Relaxed structures: Pm-3m CsPbF3(110) on P3221 SiO2(10-11)

2 cells of CsPbF3(110) on 2 of SiO2(10-11), with [001] along [1-210]; the film is strained by +1.5% and +0.7% in the plane and −0.9% along its normal. The learned potential PET-MAD placed the film on the substrate, for up to three pairs of terminations. DFT then relaxed up to 6 Å on each side of the interface, with the rest of the substrate held and the rest of the film rigid, and the same atoms of each slab alone.

The interface (12 Cs, 36 F, 72 O, 12 Pb and 36 Si atoms), relaxed in r2SCAN+rVV10:
168
Lattice="4.874 0 0 0 13.6808 0 0 0 53.76" pbc="T T F"
O 4.256 2.595 7.053
O 1.819 9.435 7.053
Si 3.633 3.105 8.346
Si 1.196 9.945 8.346
O 3.651 4.836 8.545
O 1.214 11.677 8.545
O 2.072 2.795 8.733
O 4.509 9.635 8.733
Si 3.029 5.871 9.508
Si 0.592 12.712 9.508
O 1.151 0.482 9.604
O 3.588 7.322 9.604
O 4.458 2.668 9.742
O 2.021 9.509 9.742
Si 1.095 2.146 9.795
Si 3.532 8.986 9.795
O 1.733 5.514 10.351
O 4.17 12.354 10.351
O 1.631 2.411 11.303
O 4.068 9.251 11.303
Si 1.123 5.906 11.825
Si 3.56 12.747 11.825
O 3.544 0.659 11.928
O 4.487 5.304 11.92
O 1.107 7.499 11.928
O 2.05 12.145 11.92
Si 2.595 1.862 12.454
Si 0.158 8.702 12.454
O 2.075 5.252 12.94
O 4.512 12.092 12.94
O 3.544 3.045 12.999
O 1.107 9.886 12.999
Si 3.569 4.657 13.126
Si 1.132 11.497 13.126
O 1.675 1.264 13.636
O 4.112 8.105 13.636
O 4.112 5.041 14.594
O 1.675 11.881 14.594
Si 1.132 1.648 15.104
Si 3.569 8.488 15.104
O 1.107 3.26 15.231
O 3.544 10.1 15.231
O 4.529 1.033 15.299
O 2.092 7.874 15.299
Si 0.173 4.455 15.776
Si 2.61 11.295 15.776
O 2.092 1.036 16.252
O 1.107 5.65 16.321
O 4.529 7.876 16.252
O 3.544 12.49 16.321
Si 3.569 0.421 16.447
Si 1.132 7.262 16.447
O 4.112 3.869 16.957
O 1.675 10.709 16.957
O 4.112 0.805 17.916
O 1.675 7.645 17.916
Si 3.569 4.253 18.426
Si 1.132 11.093 18.426
O 2.092 3.638 18.621
O 3.544 5.864 18.552
O 4.529 10.478 18.621
O 1.107 12.705 18.552
Si 0.173 0.219 19.097
Si 2.61 7.059 19.097
O 1.107 1.414 19.642
O 4.529 3.641 19.574
O 3.544 8.255 19.642
O 2.092 10.481 19.574
Si 1.132 3.026 19.769
Si 3.569 9.866 19.769
O 1.675 6.474 20.279
O 4.112 13.314 20.279
O 1.675 3.41 21.237
O 4.112 10.25 21.237
Si 3.557 0.004 21.746
Si 1.113 6.834 21.743
O 3.5 1.607 21.934
O 4.514 6.198 21.93
O 1.083 8.444 21.865
O 2.076 13.066 21.896
Si 0.176 9.655 22.415
Si 2.55 2.805 22.454
O 2.07 6.221 22.896
O 1.137 10.839 22.94
O 4.516 13.041 22.886
O 3.495 3.992 23.013
Si 1.133 12.447 23.048
Si 3.547 5.605 23.083
O 1.53 2.258 23.581
O 4.146 9.106 23.628
O 4.111 6.016 24.539
O 1.715 12.84 24.503
Si 0.951 2.529 25.065
Si 3.646 9.395 25.132
O 4.327 1.953 25.215
O 0.974 4.136 25.323
O 2.206 8.699 25.279
O 3.504 11.006 25.336
Si 0.134 5.436 25.741
Si 2.592 12.266 25.72
O 1.886 1.81 26.16
O 4.673 8.841 26.244
O 1.091 6.558 26.346
O 3.487 13.417 26.378
Si 3.431 1.382 26.466
Si 1.276 8.184 26.513
F 1.542 11.788 26.832
F 4 5.02 26.909
O 3.868 1.858 27.9
O 1.864 8.47 27.947
Pb 2.724 3.492 29.094
Pb 2.7 10.273 29.106
Cs 0.397 13.548 29.474
Cs 0.061 6.795 29.614
F 0.567 10.494 29.731
F 4.792 3.834 29.8
F 2.49 1.928 30.685
F 2.918 8.842 30.795
F 2.8 12.094 30.947
F 2.531 5.232 30.991
Pb 2.756 0.191 32.535
Cs 0.275 3.63 32.62
Pb 2.581 7.028 32.568
Cs 0.226 10.49 32.606
F 0.395 0.04 32.702
F 0.062 6.89 32.773
F 2.671 1.966 34.21
F 2.671 5.386 34.21
F 2.671 8.806 34.21
F 2.671 12.227 34.21
Cs 0.234 0.256 35.893
F 0.234 3.676 35.893
Pb 2.671 3.676 35.893
Cs 0.234 7.096 35.893
F 0.234 10.517 35.893
Pb 2.671 10.517 35.893
F 2.671 1.966 37.576
F 2.671 5.386 37.576
F 2.671 8.806 37.576
F 2.671 12.227 37.576
F 0.234 0.256 39.259
Pb 2.671 0.256 39.259
Cs 0.234 3.676 39.259
F 0.234 7.096 39.259
Pb 2.671 7.096 39.259
Cs 0.234 10.517 39.259
F 2.671 1.966 40.942
F 2.671 5.386 40.942
F 2.671 8.806 40.942
F 2.671 12.227 40.942
F 0.269 3.78 42.455
F 0.269 10.621 42.455
Cs 0.237 0.248 42.566
Pb 2.684 3.708 42.619
Cs 0.237 7.089 42.566
Pb 2.684 10.548 42.619
F 2.665 1.581 44.03
F 2.665 8.421 44.03
F 2.657 5.471 44.294
F 2.657 12.312 44.294
F 0.236 0.624 45.613
F 0.236 7.465 45.613
Cs 0.234 3.824 45.699
Cs 0.234 10.664 45.699
Pb 2.664 0.506 45.962
Pb 2.664 7.347 45.962
F 2.67 2.644 46.659
F 2.67 9.484 46.659

The strained slab of Pm-3m CsPbF3(110) alone (12 Cs, 36 F and 12 Pb atoms), relaxed in r2SCAN+rVV10:
60
Lattice="4.874 0 0 0 13.6808 0 0 0 32" pbc="T T F"
F 2.666 6.102 6.976
F 2.653 12.941 6.978
Pb 2.657 3.96 7.626
Pb 2.671 10.799 7.628
Cs 0.22 0.471 7.886
Cs 0.232 7.309 7.89
F 0.203 4.067 7.975
F 0.283 10.908 7.979
F 2.659 2.072 9.274
F 2.639 8.913 9.277
F 2.638 4.98 9.569
F 2.713 11.82 9.57
Pb 2.668 0.287 10.951
Cs 0.224 3.666 11.004
Pb 2.687 7.127 10.951
Cs 0.257 10.507 11.006
F 0.226 0.377 11.117
F 0.287 7.211 11.119
F 2.672 1.966 12.61
F 2.672 5.386 12.61
F 2.672 8.806 12.61
F 2.672 12.227 12.61
Cs 0.235 0.256 14.293
F 0.235 3.676 14.293
Pb 2.672 3.676 14.293
Cs 0.235 7.096 14.293
F 0.235 10.517 14.293
Pb 2.672 10.517 14.293
F 2.672 1.966 15.976
F 2.672 5.386 15.976
F 2.672 8.806 15.976
F 2.672 12.227 15.976
F 0.235 0.256 17.659
Pb 2.672 0.256 17.659
Cs 0.235 3.676 17.659
F 0.235 7.096 17.659
Pb 2.672 7.096 17.659
Cs 0.235 10.517 17.659
F 2.672 1.966 19.342
F 2.672 5.386 19.342
F 2.672 8.806 19.342
F 2.672 12.227 19.342
F 0.27 3.78 20.855
F 0.27 10.621 20.855
Cs 0.238 0.248 20.966
Pb 2.685 3.708 21.019
Cs 0.238 7.089 20.966
Pb 2.685 10.548 21.019
F 2.666 1.581 22.43
F 2.666 8.421 22.43
F 2.658 5.471 22.694
F 2.658 12.312 22.694
F 0.237 0.624 24.014
F 0.237 7.465 24.014
Cs 0.235 3.824 24.099
Cs 0.235 10.664 24.099
Pb 2.665 0.506 24.362
Pb 2.665 7.347 24.362
F 2.671 2.644 25.059
F 2.671 9.484 25.059

The interface (12 Cs, 36 F, 72 O, 12 Pb and 36 Si atoms), relaxed in r2SCAN+rVV10:
168
Lattice="4.874 0 0 0 13.6808 0 0 0 51.84" pbc="T T F"
O 3.217 0.142 6.809
O 0.78 6.982 6.809
O 3.18 5.485 6.956
O 0.743 12.325 6.956
Si 2.142 6.693 7.419
Si 4.579 13.533 7.419
O 1.702 3.316 7.541
O 4.139 10.157 7.541
Si 2.88 4.304 7.999
Si 0.443 11.144 7.999
O 0.51 1.047 8.153
O 2.947 7.887 8.153
Si 0.67 2.579 8.546
Si 3.107 9.419 8.546
O 4.133 3.442 8.563
O 1.696 10.282 8.563
O 1.983 5.482 8.998
O 4.42 12.323 8.998
O 1.455 2.608 9.996
O 3.892 9.449 9.996
O 3.413 0.697 10.367
Si 1.172 5.924 10.388
O 0.976 7.538 10.367
Si 3.609 12.764 10.388
O 4.59 5.261 10.589
O 2.153 12.101 10.589
Si 2.519 1.904 11.006
Si 0.082 8.745 11.006
O 3.544 3.045 11.585
O 2.13 5.372 11.564
O 1.107 9.886 11.585
O 4.567 12.213 11.564
Si 3.569 4.657 11.711
Si 1.132 11.497 11.711
O 1.675 1.264 12.221
O 4.112 8.105 12.221
O 4.112 5.041 13.18
O 1.675 11.881 13.18
Si 1.132 1.648 13.69
Si 3.569 8.488 13.69
O 1.107 3.26 13.816
O 3.544 10.1 13.816
O 4.529 1.033 13.885
O 2.092 7.874 13.885
Si 0.173 4.455 14.361
Si 2.61 11.295 14.361
O 2.092 1.036 14.838
O 4.529 7.876 14.838
O 1.107 5.65 14.906
O 3.544 12.49 14.906
Si 3.569 0.421 15.033
Si 1.132 7.262 15.033
O 4.112 3.869 15.543
O 1.675 10.709 15.543
O 4.112 0.805 16.501
O 1.675 7.645 16.501
Si 3.569 4.253 17.011
Si 1.132 11.093 17.011
O 3.544 5.864 17.138
O 1.107 12.705 17.138
O 2.092 3.638 17.206
O 4.529 10.478 17.206
Si 0.173 0.219 17.683
Si 2.61 7.059 17.683
O 1.107 1.414 18.228
O 4.529 3.641 18.159
O 3.544 8.255 18.228
O 2.092 10.481 18.159
Si 1.132 3.026 18.354
Si 3.569 9.866 18.354
O 1.675 6.474 18.864
O 4.112 13.314 18.864
O 1.675 3.41 19.823
O 4.112 10.25 19.823
Si 3.591 0.02 20.34
O 3.584 1.637 20.427
Si 1.169 6.862 20.352
O 1.133 8.478 20.461
O 4.576 6.255 20.617
O 2.114 13.107 20.577
Si 2.647 2.826 20.971
Si 0.195 9.678 20.988
O 3.574 4.013 21.531
O 2.139 6.262 21.494
O 1.123 10.869 21.545
O 4.549 13.097 21.491
Si 3.597 5.618 21.737
Si 1.148 12.481 21.716
O 1.723 2.219 22.152
O 4.111 9.103 22.161
O 1.643 12.832 23.206
O 4.049 5.911 23.253
Si 1.129 2.597 23.589
Si 3.501 9.467 23.597
O 4.532 1.938 23.712
O 2.008 8.856 23.715
O 1.08 4.183 23.81
O 3.467 11.044 23.868
Si 0.126 5.346 24.459
Si 2.49 12.218 24.464
O 2.083 1.945 24.749
O 4.424 8.751 24.74
Si 3.573 1.324 24.837
O 1.14 6.601 24.786
Si 1.062 8.189 24.818
O 3.551 13.418 24.866
O 1.638 11.765 25.713
O 4.294 4.888 25.799
F 4.156 1.806 26.247
F 1.565 8.628 26.269
Pb 1.045 13.331 27.437
Cs 2.035 3.492 27.508
Pb 4.461 6.513 27.556
Cs 3.516 10.293 27.602
F 2.122 6.286 28.01
F 3.283 13.186 28.002
F 1.001 11.603 28.834
F 4.476 4.786 28.928
F 0.743 1.187 29.454
F 4.865 7.998 29.554
Pb 0.359 3.093 30.846
Pb 0.369 9.942 30.865
Cs 2.938 13.455 30.937
Cs 2.622 6.587 30.975
F 2.708 9.801 31.15
F 2.916 2.938 31.171
F 0.361 1.496 32.51
F 0.361 4.916 32.51
F 0.361 8.336 32.51
F 0.361 11.757 32.51
Cs 2.798 3.206 34.193
Pb 0.361 6.626 34.193
F 2.798 6.626 34.193
Cs 2.798 10.046 34.193
Pb 0.361 13.467 34.193
F 2.798 13.467 34.193
F 0.361 1.496 35.876
F 0.361 4.916 35.876
F 0.361 8.336 35.876
F 0.361 11.757 35.876
Pb 0.361 3.206 37.56
F 2.798 3.206 37.56
Cs 2.798 6.626 37.56
Pb 0.361 10.046 37.56
F 2.798 10.046 37.56
Cs 2.798 13.467 37.56
F 0.361 1.496 39.243
F 0.361 4.916 39.243
F 0.361 8.336 39.243
F 0.361 11.757 39.243
F 2.833 6.731 40.756
F 2.833 13.571 40.756
Cs 2.801 3.199 40.866
Pb 0.374 6.658 40.919
Cs 2.801 10.039 40.866
Pb 0.374 13.498 40.919
F 0.355 4.531 42.33
F 0.355 11.371 42.33
F 0.347 1.581 42.594
F 0.347 8.421 42.594
F 2.8 3.574 43.914
F 2.8 10.415 43.914
Cs 2.798 6.774 44
Cs 2.798 13.614 44
Pb 0.354 3.456 44.263
Pb 0.354 10.297 44.263
F 0.36 5.594 44.96
F 0.36 12.434 44.96
